Relaxed structures: IrLu on amorphous Al2O3

The learned potential PET-MAD made the oxide and the electrode by melting and quenching. DFT then relaxed the atoms toward forces of 0.1 eV/Å.

A periodic stack of oxide and electrode (Al58Ir28Lu27O87), relaxed in r2SCAN:
200
Lattice="10.5 0 0 0 10.5 0 0 0 26.8557" pbc="T T T"
O 8.988 5.168 0.177
O 0.703 6.111 0.208
O 6.138 6.223 0.201
O 8.659 7.766 0.168
Al 8.343 9.638 0.318
Al 1.375 2.388 0.398
O 3.148 1.883 0.617
Al 4.572 0.818 0.83
O 1.73 8.924 0.776
O 4.029 9.623 1.037
O 0.612 0.808 1.135
Al 5.011 5.168 1.082
Al 7.245 7.253 1.11
O 0.076 3.297 1.213
O 3.431 5.899 1.308
O 6.915 8.922 1.402
Al 10.375 5.029 1.488
Al 9.191 1.983 1.689
O 8.534 0.234 1.76
O 5.766 0.932 2.121
Al 2.692 9.185 2.25
O 7.798 2.907 2.455
O 5.736 4.446 2.463
O 1.097 5.653 2.726
O 7.223 6.475 2.694
Al 6.976 10.087 2.73
Al 0.37 0.222 2.776
Al 7.606 4.641 2.936
Al 2.743 6.09 2.87
O 9.325 5.076 3.028
O 2.146 0.034 3.262
O 10.208 1.76 3.334
Al 6.446 2.064 3.325
O 2.828 7.781 3.424
O 10.193 9.293 3.404
O 3.39 4.776 3.859
O 6.056 8.882 3.952
O 7.272 0.698 4.182
Al 5.184 4.456 4.17
Al 0.05 5.666 4.157
Al 6.692 7.216 4.213
O 5.147 2.684 4.396
O 7.106 4.275 4.613
Al 0.049 2.494 4.874
O 5.381 6.139 4.872
O 0.466 7.131 5.037
Al 10.344 8.835 5.035
Al 2.373 0.291 5.054
O 0.731 4.221 5.074
O 4.151 0.394 5.209
Al 2.338 7.773 5.277
Al 2.514 4.519 5.374
O 7.951 7.331 5.364
Al 5.226 9.507 5.436
O 1.437 1.682 5.583
O 1.541 9.319 5.588
O 9.03 2.299 5.766
Al 7.937 0.672 5.883
O 4.092 8.247 5.94
Al 7.64 3.408 6.025
O 2.756 6.164 6.012
O 9.104 9.664 6.042
Al 4.714 1.972 6.096
O 3.557 3.514 6.34
Al 4.481 6.571 6.353
O 6.628 1.98 6.457
O 6.622 9.72 6.592
Al 7.938 8.42 6.702
O 7.745 4.427 7.419
Lu 1.852 2.507 7.739
O 5.23 5.955 7.798
O 7.768 7.411 8.15
Ir 3.892 0.955 8.305
Al 6.977 5.764 8.368
Lu 6.308 0.12 8.768
Lu 4.826 3.491 8.899
Ir 1.432 0.139 9.043
Ir 9.352 0.522 9.084
Lu 8.304 3.036 9.098
Ir 3.692 9.218 9.68
Lu 4.4 6.498 10.03
Ir 0.355 2.402 10.063
Ir 2.656 4.107 10.367
Lu 8.024 7.704 10.382
Ir 6.836 4.892 10.724
Lu 0.102 5.08 10.65
Ir 6.37 2.246 10.923
Lu 3.169 1.258 10.952
Ir 8.033 10.378 11.067
Ir 5.792 9.02 11.248
Lu 0.315 9.722 11.269
Lu 9.109 2.223 12.271
Lu 3.314 8.673 12.291
Ir 2.624 5.936 12.355
Ir 0.35 7.236 12.357
Ir 1.268 3.422 12.529
Ir 8.524 5.933 12.455
Lu 4.437 3.781 12.607
Lu 6.015 6.883 13.102
Ir 1.145 0.941 13.171
Lu 6.189 0.621 13.296
Ir 7.013 3.912 13.345
Lu 8.716 8.764 13.604
Ir 3.488 0.415 13.942
Lu 0.05 5.248 14.403
Ir 3.58 6.568 14.599
Lu 1.529 8.461 14.677
Ir 5.059 2.365 15.114
Lu 2.288 2.899 15.052
Ir 7.885 5.72 15.126
Lu 10.373 0.632 15.672
Lu 7.963 2.845 15.686
Lu 4.643 8.947 15.741
Ir 7.273 8.068 15.799
Ir 7.563 0.065 16.042
Lu 5.346 4.999 15.97
Ir 9.988 7.534 16.065
Ir 3.037 0.589 16.527
Ir 0.222 3.601 16.777
Lu 2.197 5.811 17.144
Ir 1.273 9.379 17.191
Ir 3.54 3.293 17.383
Lu 5.553 1.286 17.662
Lu 8.938 5.528 17.705
Lu 9.135 9.358 18.088
Ir 9.095 1.75 18.156
Lu 1.391 1.73 18.438
O 9.538 7.113 19.335
O 2.31 5.891 19.382
O 8.009 4.528 19.513
Al 3.309 4.235 19.632
O 5.997 1.204 19.728
Al 0.641 6.401 19.916
Al 7.755 0.724 20.013
O 5.148 3.939 19.988
Al 9.364 3.432 20.062
O 8.094 9.394 20.149
O 6.675 6.837 20.231
Al 6.544 5.029 20.282
O 0.145 4.765 20.382
Al 8.309 7.675 20.509
Al 5.912 2.53 20.944
O 4.742 9.184 21.018
O 2.53 3.46 21.187
Al 5.387 7.635 21.234
O 1.126 7.483 21.255
O 7.487 1.766 21.538
O 4.252 6.287 21.572
O 9.608 3.199 21.871
Al 0.804 4.027 21.958
O 6.512 4.371 21.962
Al 2.574 6.688 21.964
O 4.705 1.808 22.083
O 8.952 7.173 22.091
Al 4.438 10.458 22.074
O 2.75 0.32 22.619
Al 2.913 2.302 22.633
O 1.295 5.635 22.795
O 6.283 7.379 22.757
Al 0.111 7.156 22.855
Al 8.449 2.309 22.982
Al 5.892 5.633 22.988
O 1.317 2.772 23.202
O 2.989 7.939 23.257
O 0.361 8.945 23.43
O 9.547 0.931 23.642
Al 7.998 7.16 23.627
Al 2.056 9.47 23.589
O 5.353 10.414 23.621
Al 5.302 1.663 23.954
O 7.006 1.999 24.122
O 7.893 8.887 24.133
O 3.815 2.585 24.244
O 4.735 5.637 24.308
O 7.206 5.741 24.347
Al 9.466 9.774 24.262
Al 0.184 2.155 24.361
O 9.418 3.363 24.514
O 9.688 6.834 24.466
Al 4.055 7.233 24.518
Al 6.304 9.48 24.791
O 2.286 9.738 25.327
O 4.922 8.508 25.394
Al 6.053 5.117 25.589
O 1.021 1.494 25.718
O 2.947 7.036 25.864
Al 7.043 1.798 25.974
Al 3.693 2.909 26.023
O 6.951 3.669 25.988
O 9.831 9.787 26.004
O 7.154 10.44 26.033
O 5.209 1.565 26.118
Al 8.693 3.732 26.06
Al 9.727 6.62 26.208
O 2.139 3.877 26.354
O 4.629 4.317 26.489
Al 3.231 8.739 26.483
Al 0.951 10.28 26.539
Al 2.348 5.606 26.7
O 8.618 2.11 26.808

A periodic stack of oxide and electrode (Al58Ir28Lu27O87), relaxed in r2SCAN:
200
Lattice="10.5 0 0 0 10.5 0 0 0 27.3627" pbc="T T T"
O 6.828 2.528 0.019
O 7.619 0.018 0.131
O 2.099 1.569 0.201
Al 8.332 1.587 0.703
O 6.613 7.453 0.787
Al 1.893 8.001 0.87
Al 10.385 9.737 1.031
O 0.457 3.173 1.112
Al 6.968 4.051 1.116
O 5.039 3.782 1.191
O 3.876 8.193 1.216
O 1.71 9.745 1.244
Al 1.437 4.695 1.266
O 10.468 8.054 1.55
O 2.049 6.438 1.648
O 9.613 0.619 1.808
Al 2.254 0.869 1.783
O 8.227 3.022 1.87
O 10.285 5.245 2.141
Al 9.794 3.583 2.329
O 6.834 5.243 2.544
Al 6.931 7.057 2.539
Al 4.061 3.339 2.602
O 2.556 4.29 2.727
O 3.627 1.605 2.765
Al 10.152 6.868 2.788
Al 4.165 8.329 2.972
Al 2.389 5.96 3.291
O 5.904 8.323 3.344
O 1.382 0.836 3.381
O 8.494 7.202 3.359
Al 10.133 0.888 3.489
O 9.938 2.663 3.839
O 3.82 6.751 3.891
O 5.027 3.813 4.031
O 0.959 6.682 4.022
O 3.336 9.521 3.977
Al 6.786 4.495 4.232
Al 2.859 0.957 4.399
O 9.439 10.14 4.372
O 8.621 4.989 4.871
O 7.339 2.907 4.981
Al 6.093 9.124 5.03
O 6.418 6.065 5.089
O 5.892 0.309 5.152
O 2.626 2.693 5.169
Al 9.06 3.327 5.239
Al 8.187 6.741 5.156
Al 4.135 3.564 5.542
Al 4.738 6.493 5.472
O 7.562 8.436 5.647
Al 3.113 8.997 5.726
Al 9.2 9.155 5.73
Al 0.835 6.648 5.819
O 9.721 7.398 5.915
O 4.75 8.228 5.921
Al 6.46 1.708 5.975
O 2.929 0.23 6.138
O 1.06 4.96 6.192
O 1.94 7.902 6.342
Al 1.303 3.262 6.361
O 4.102 5.125 6.364
O 10.089 2.579 6.501
O 5.106 2.649 6.671
O 9.842 10.137 7.012
O 7.635 1.399 7.244
Al 9.386 1.255 7.665
Al 2.966 0.861 7.85
O 2.118 2.53 7.755
Lu 4.525 3.964 8.493
Lu 0.257 9.27 8.705
Lu 6.952 1.142 9.268
Lu 1.278 2.251 9.809
Ir 4.255 1.506 9.954
Lu 5.016 8.671 10.03
Ir 2.529 10.057 9.978
Ir 9.477 0.865 10.219
Lu 1.715 6.369 10.412
Ir 9.529 7.446 10.364
Ir 6.028 3.529 10.743
Ir 7.773 9.196 10.707
Ir 4.398 6.013 10.763
Ir 3.291 3.705 11.046
Lu 7.095 6.26 11.135
Lu 8.648 3.3 11.474
Ir 2.92 8.388 11.895
Lu 0.297 9.229 11.995
Lu 5.875 0.934 12.248
Ir 9.992 5.718 12.152
Lu 2.682 1.008 12.431
Ir 1.236 3.978 12.372
Ir 8.423 0.262 12.639
Ir 0.142 1.746 12.686
Ir 4.858 7.18 12.96
Ir 6.728 8.736 13.024
Lu 4.855 4.183 13.324
Ir 7.442 4.944 13.628
Lu 2.117 6.196 13.991
Ir 7.533 2.373 14.089
Lu 8.893 7.443 14.087
Ir 4.599 1.562 14.578
Ir 0.992 8.555 14.646
Lu 3.684 9.306 14.707
Lu 9.797 3.987 14.808
Lu 10.178 0.333 14.937
Lu 2.202 2.701 15.092
Lu 6.77 10.25 15.387
Lu 5.716 6.717 15.454
Ir 3.8 4.768 16.113
Lu 6.169 3.472 16.372
Ir 8.26 5.754 16.377
Ir 2.94 7.288 16.502
Ir 8.427 1.924 16.559
Ir 1.218 4.957 16.589
Lu 0.033 7.425 16.929
Ir 0.482 1.913 17.11
Ir 4.937 8.934 17.153
Ir 4.336 0.977 17.262
Ir 9.442 10.102 17.729
Lu 1.873 10.123 17.869
Lu 7.461 7.854 17.962
Lu 2.704 3.163 18.234
Lu 9.575 4.124 18.228
Lu 6.996 0.802 18.463
Al 4.052 0.51 19.745
Al 9.46 9.057 19.833
O 8.236 7.749 20.031
O 2.321 10.455 20.071
O 7.416 1.746 20.335
O 2.219 3.133 20.358
O 9.708 3.919 20.428
O 4.702 1.94 20.691
Al 8.912 2.39 21.02
O 5.177 10.121 20.991
O 0.004 1.663 21.062
Al 0.936 0.208 21.175
O 4.13 4.925 21.229
Al 3.712 3.218 21.261
Al 0.78 3.559 21.341
O 5.671 7.421 21.449
O 10.118 9.465 21.449
Al 6.217 1.063 21.526
Al 7.486 7.206 21.461
O 7.183 5.461 21.857
Al 5.427 5.75 21.945
Al 4.858 8.834 22.133
O 1.478 5.05 22.196
O 7.698 0.15 22.413
O 8.395 2.879 22.679
O 1.483 0.302 22.887
O 8.096 7.951 22.872
O 6.043 2.038 23.024
O 3.518 3.267 23.032
Al 3.07 5.05 23.011
O 0.553 3.066 23.091
Al 8.111 4.558 23.083
O 3.363 8.809 23.1
Al 9.14 9.507 23.128
Al 7.722 1.453 23.629
O 4.756 5.715 23.574
O 5.696 9.082 23.676
Al 0.594 1.527 23.832
O 9.509 5.351 23.768
Al 1.843 9.341 23.828
Al 0.619 4.63 23.937
O 9.525 0.715 24.096
Al 4.706 2.476 24.059
O 0.296 8.58 24.088
Al 7.094 8.269 24.323
O 2.162 5.426 24.526
O 4.116 0.934 24.598
O 7.272 4.663 24.644
Al 4.308 9.634 24.669
O 8.389 9.188 24.944
Al 5.605 5.404 25.135
O 7.167 0.965 25.219
O 1.487 1.815 25.294
O 2.634 9.706 25.414
O 4.931 3.646 25.47
O 6.611 7.003 25.474
Al 8.915 4.995 25.569
O 10.395 4.025 25.675
Al 10.466 8.062 25.768
Al 8.834 0.18 25.886
Al 2.871 0.926 26.06
O 9.272 6.768 26.143
Al 2.574 5.899 26.169
O 5.269 9.283 26.229
O 4.336 6.373 26.327
Al 6.156 0.375 26.575
O 1.544 7.383 26.552
O 9.528 1.67 26.73
Al 0.619 2.625 26.732
O 10.137 9.556 26.677
Al 7.683 6.806 26.895
O 4.582 1.196 27
Al 5.133 2.847 27.055
O 2.205 4.5 27.103
O 7.73 5.079 27.193
Al 5.017 7.811 27.228

A periodic stack of oxide and electrode (Al58Ir28Lu27O87), relaxed in r2SCAN:
200
Lattice="10.5 0 0 0 10.5 0 0 0 27.473" pbc="T T T"
O 6.07 0.169 0.18
O 8.207 1.993 0.296
O 5.723 7.541 0.422
Al 6.641 9.014 0.6
Al 9.724 1.236 0.738
Al 6.53 6.029 0.76
Al 9.436 7.326 0.795
Al 2.378 1.675 1.335
Al 3.519 6.147 1.518
Al 1.959 8.846 1.53
Al 7.108 1.034 1.595
O 5.104 5.21 1.606
O 0.622 1.931 1.718
O 8.078 6.516 1.704
O 0.455 7.754 1.817
O 3.304 2.981 2.106
O 2.325 0.015 2.189
O 8.864 0.693 2.214
O 6.119 2.309 2.243
O 6.819 9.703 2.244
O 3.264 7.828 2.344
Al 5.038 3.59 2.532
O 2.218 5.403 2.508
Al 9.995 1.492 3.242
Al 0.989 6.54 3.159
Al 8.164 6.186 3.43
Al 2.599 3.832 3.552
O 9.926 5.856 3.697
O 9.551 3.001 3.768
Al 2.136 0.475 3.932
Al 6.854 9.321 3.944
O 4.29 4.277 4.082
O 7.203 4.913 4.072
O 7.782 7.754 4.188
Al 3.53 8.095 4.175
O 0.378 0.348 4.329
O 2.599 2.098 4.41
O 1.661 7.579 4.428
O 5.283 8.698 4.534
Al 10.216 4.294 4.582
O 1.458 4.481 4.733
O 3.06 9.772 4.767
O 7.511 0.062 4.986
O 4.057 6.859 5.523
Al 4.356 5.104 5.675
O 5.2 1.827 5.76
Al 7.285 4.519 5.773
Al 3.586 2.29 5.949
Al 8.154 7.573 5.903
Al 10.296 10.187 5.92
Al 0.901 7.73 6.048
O 9.695 8.46 5.968
Al 6.81 1.283 6.075
O 7.761 2.854 6.277
O 10.149 3.935 6.306
O 8.388 5.885 6.291
Al 5.212 8.132 6.252
Al 2.968 9.976 6.532
O 3.212 3.983 6.556
O 5.81 5.004 6.637
O 1.314 9.373 6.641
Al 1.418 4.415 6.71
O 1.052 6.205 6.828
O 6.838 8.157 6.893
O 9.907 0.959 7.035
O 2.735 1.131 6.975
Al 9.246 2.68 7.348
O 4.146 9.02 7.362
O 6.953 0.639 7.723
Lu 9.76 5.728 8.014
Lu 1.182 1.127 8.533
Lu 7.942 9.431 8.581
Lu 6.169 5.399 8.887
Ir 0.199 3.506 9.226
Lu 6.306 1.733 9.475
Lu 3.905 9.16 9.7
Lu 2.892 3.962 9.839
Ir 0.076 8.091 9.846
Ir 8.203 3.928 9.876
Ir 8.395 6.836 10.045
Ir 3.724 1.343 10.685
Ir 4.471 6.523 10.78
Ir 1.256 10.233 10.796
Al 6.355 7.965 10.94
Ir 5.196 3.829 11.118
Ir 7.313 10.128 11.084
Lu 9.259 1.51 11.166
Ir 2.177 7.853 11.403
Ir 1.235 2.452 11.531
Lu 0.153 5.359 11.516
Lu 9.434 8.626 12.133
Lu 7.155 5.528 12.181
Ir 2.791 5.314 12.352
Ir 3.032 10.087 12.617
Lu 5.741 0.701 12.838
Lu 3.384 2.627 13.125
Lu 4.469 7.837 13.416
Ir 7.064 8.34 13.484
Ir 8.403 0.416 13.801
Lu 0.655 0.759 13.808
Ir 9.365 6.274 13.904
Ir 5.849 3.856 13.956
Lu 8.979 3.395 14.117
Ir 1.136 3.827 14.14
Lu 1.441 7.141 14.098
Ir 3.371 10.436 14.996
Lu 3.683 5.01 15.205
Ir 7.104 1.961 15.38
Lu 7.02 6.015 15.369
Ir 4.59 2.083 15.594
Lu 9.152 8.622 15.619
Lu 6.006 9.761 15.908
Ir 3.23 7.971 16.056
Ir 1.151 9.883 16.203
Ir 0.441 4.578 16.424
Lu 2.024 2.27 16.479
Ir 0.762 7.091 16.8
Lu 9.242 1.113 16.919
Ir 8.551 3.788 17.044
Ir 5.132 6.688 17.141
Lu 5.783 3.883 17.589
Ir 7.264 8.155 17.634
Lu 8.934 6.17 18.217
Lu 2.608 5.871 18.255
Lu 0.393 8.986 18.515
O 8.598 1.051 19.053
Al 7.99 2.725 19.228
Al 7.846 9.933 19.32
O 6.158 2.964 19.627
O 8.979 6.328 20.372
O 1.62 9.345 20.4
O 2.536 6.356 20.47
O 9.403 9.305 20.469
O 6.603 10.209 20.467
O 4.055 1.085 20.597
Al 4.909 2.709 20.819
O 8.725 3.439 20.79
O 4.472 8.43 20.827
O 0.725 1.617 20.864
O 3.122 3.457 20.861
O 6.228 5.599 21.045
Al 2.715 8.068 21.03
Al 7.902 5.077 21.121
Al 5.055 10.136 21.124
Al 0.271 10.318 21.09
Al 2.509 1.771 21.174
Al 5.806 7.282 21.434
Al 8.975 7.794 21.401
Al 2.436 4.972 21.596
Al 10.249 3.024 21.661
O 0.668 4.618 21.917
O 7.412 7.709 22.16
O 5.064 2.706 22.594
O 10.263 7.435 22.645
O 8.417 5.292 22.803
O 2.389 8.015 22.768
O 0.209 10.167 22.796
O 2.56 1.323 22.872
O 4.952 10.31 22.883
Al 10.122 5.7 23.004
O 3.375 5.287 23.09
O 5.254 7.226 23.13
O 10.379 2.47 23.328
Al 4.243 1.365 23.645
Al 6.939 6.303 23.612
Al 4.661 4.092 23.725
Al 0.813 8.628 23.658
Al 1.067 0.925 23.796
Al 3.558 7.065 23.774
O 6.014 4.965 24.248
Al 5.37 9.453 24.452
O 3.71 2.908 24.685
O 10.479 5.207 24.662
O 1.687 9.92 24.695
Al 0.029 3.325 24.968
O 8.063 6.725 25.009
O 6.993 9.249 24.988
O 2.07 6.932 25.085
O 4.231 8.203 25.136
O 4.694 0.488 25.169
O 10.126 8.645 25.201
O 1.063 1.855 25.329
Al 8.373 8.412 25.541
O 8.937 3.595 25.732
Al 2.522 2.671 25.94
Al 8.838 5.407 25.932
Al 1.222 5.765 26.158
Al 0.805 9.639 26.167
O 1.482 4.045 26.252
Al 3.098 7.733 26.346
O 5.878 2.733 26.509
Al 5.049 1.263 26.7
Al 7.479 3.227 26.75
O 10.124 6.218 27.018
O 7.454 5.006 27.127
O 3.234 1.661 27.239
O 2.114 8.912 27.241
O 10.481 0.033 27.319
O 2.816 6.33 27.391
O 8.321 8.456 27.39

A periodic stack of oxide and electrode (Al58Ir28Lu27O87), relaxed in r2SCAN:
200
Lattice="10.5 0 0 0 10.5 0 0 0 27.3632" pbc="T T T"
O 8.872 5.82 0.032
O 8.21 0.509 0.108
O 7.93 3.206 0.097
Al 4.819 5.392 0.309
O 3.627 8.417 0.347
O 5.915 6.711 0.584
Al 7.7 7.14 0.562
O 5.347 3.69 0.71
O 3.079 5.407 0.71
Al 2.035 7.759 0.998
Al 5.402 8.506 1.005
O 4.249 1.019 1.059
Al 0.471 2.363 1.245
O 0.612 6.518 1.217
Al 2.657 0.076 1.251
O 7.183 8.756 1.332
Al 6.898 3.272 1.605
Al 8.358 0.724 1.813
O 1.306 3.762 1.763
O 1.508 9.297 1.795
O 1.738 1.362 1.961
O 6.728 1.528 2.127
O 9.545 2.033 2.199
Al 2.062 5.302 2.288
O 8.369 6.813 2.266
O 9.318 9.85 2.324
O 4.892 9.505 2.424
Al 5.115 0.794 2.633
O 2.686 7.004 2.584
Al 10.056 6.482 2.676
Al 8.179 8.569 2.862
Al 2.397 2.717 3.038
O 7.175 4.249 3.105
O 3.182 4.326 3.313
Al 0.391 9.484 3.339
O 3.936 1.853 3.474
O 5.875 7.265 3.458
O 0.581 5.484 3.671
O 9.884 7.952 3.754
Al 9.914 1.886 3.95
Al 6.752 5.899 4.014
Al 5.545 8.905 4.053
Al 2.896 7.515 4.232
O 7.38 9.373 4.247
O 8.166 1.951 4.343
O 1.085 2.459 4.278
O 1.746 8.902 4.421
O 10.261 0.249 4.503
O 5.464 0.252 4.473
Al 7.034 3.386 4.888
Al 3.9 4.624 4.933
O 5.664 4.789 4.968
Al 7.148 0.611 5.103
O 4.107 8.543 5.063
Al 4.364 1.648 5.231
O 2.764 6.01 5.24
O 7.987 6.456 5.219
Al 1.057 5.408 5.41
Al 9.351 7.533 5.444
O 6.033 2.136 5.766
O 3.385 3.144 5.751
Al 2.741 9.523 5.779
O 2.962 0.747 5.911
Al 1.737 2.31 6.013
Al 9.796 0.142 6.243
O 8.02 3.786 6.283
O 0.784 3.921 6.305
O 0.142 6.619 6.273
O 9.842 8.925 6.384
O 8.127 0.57 6.581
O 0.481 1.276 6.937
O 2.135 8.632 7.133
Lu 7.903 5.517 7.487
Al 0.427 8.038 7.554
Lu 7.362 2.297 7.838
Al 10.435 3.748 7.888
Ir 3.843 5.186 8.941
Lu 0.642 1.06 9.178
Ir 8.794 7.537 9.25
Lu 2.944 8.472 9.15
Ir 1.815 3.799 9.323
Ir 6.144 4.446 9.298
Lu 4.046 2.183 9.538
Lu 6.05 7.552 9.678
Ir 9.054 3.33 9.818
Ir 0.375 8.859 9.875
Ir 5.418 10.332 10.107
Lu 0.414 5.932 10.421
Lu 8.159 10.032 10.485
Ir 7.953 5.697 10.697
Ir 2.64 0.145 10.967
Lu 6.536 2.781 11.44
Lu 3.853 5.17 11.581
Ir 4.256 8.167 11.645
Lu 1.374 2.833 11.784
Ir 9.071 1.835 12.016
Ir 9.306 7.844 12.036
Ir 0.109 10.353 12.04
Ir 1.696 7.974 12.053
Ir 3.997 2.237 12.343
Lu 6.631 6.804 12.95
Lu 5.478 10.226 12.909
Lu 9.029 4.621 13.096
Ir 1.333 5.379 13.069
Lu 2.266 10.289 13.689
Ir 7.408 1.857 13.991
Ir 5.753 4.118 14.038
Lu 8.556 9.697 13.987
Lu 3.525 7.217 14.142
Lu 0.187 7.426 14.484
Lu 10.346 1.793 14.55
Ir 4.715 1.638 14.789
Lu 2.893 3.696 14.81
Ir 6.31 8.242 15.297
Ir 7.947 6.146 15.448
Ir 0.101 4.368 15.472
Ir 4.239 9.567 15.515
Ir 2.491 1.038 16.128
Lu 7.99 3.459 16.093
Ir 2.18 6.002 16.146
Ir 0.477 9.924 16.069
Lu 5.361 5.76 16.188
Ir 8.664 8.537 16.389
Lu 6.356 0.356 16.555
Ir 8.911 0.945 16.775
Lu 2.343 8.447 17.203
Lu 10.017 6.263 17.393
Lu 0.685 2.468 17.456
Lu 9.625 9.678 18.738
O 9.797 5.854 19.455
Al 0.304 7.341 20.117
O 0.212 0.539 20.236
O 3.065 0.771 20.445
Al 9.246 4.679 20.567
O 8.049 1.796 20.713
O 7.487 4.377 20.659
O 9.347 8.375 20.694
O 1.686 8.506 20.806
Al 1.701 10.28 20.82
O 10.445 3.412 20.964
Al 9.713 1.718 21.054
O 5.087 3.049 21.195
O 1.227 6.117 21.26
Al 6.838 2.821 21.363
Al 3.676 1.984 21.454
O 6.669 7.4 21.545
O 2.755 3.532 21.796
Al 1.24 4.412 21.802
Al 7.303 5.763 21.771
Al 8.105 8.499 21.953
O 9.048 5.64 22.095
Al 2.355 7.37 22.065
Al 4.345 4.428 22.248
O 3.773 6.16 22.259
O 3.9 8.587 22.349
O 7.41 9.949 22.519
O 1.779 0.025 22.634
Al 5.175 7.353 22.598
O 6.002 5.16 22.717
O 9.65 1.244 22.812
O 4.194 1.133 23.043
O 6.805 2.215 23.124
Al 3.43 10.04 23.182
Al 7.941 0.832 23.349
O 0.605 4.77 23.404
Al 10.119 6.429 23.418
O 8.659 7.666 23.449
O 1.163 7.576 23.552
Al 0.588 0.781 23.671
O 4.528 3.798 23.937
Al 5.249 2.193 24.074
O 5.851 7.153 24.246
O 1.17 2.239 24.542
Al 5.462 5.314 24.574
Al 0.312 3.805 24.814
O 3.184 9.24 24.776
Al 7.713 7.045 24.853
Al 1.429 8.643 25.003
O 8.04 0.606 25.122
O 9.571 6.133 25.116
O 0.676 10.269 25.079
O 9.19 3.309 25.317
O 7.055 5.326 25.381
O 5.274 1.726 25.732
O 4.277 5.255 25.965
Al 1.55 1.364 26.084
O 1.027 4.798 26.152
Al 8.32 4.542 26.284
O 7.877 8.118 26.279
Al 3.923 9.547 26.344
Al 8.766 1.833 26.391
Al 7.379 9.866 26.405
O 1.211 7.698 26.5
Al 2.7 4.527 26.571
O 2.832 2.765 26.663
Al 0.05 6.29 26.71
O 5.635 9.54 26.725
O 2.571 0.135 26.83
O 0.079 1.824 26.993
Al 4.493 2.257 27.181
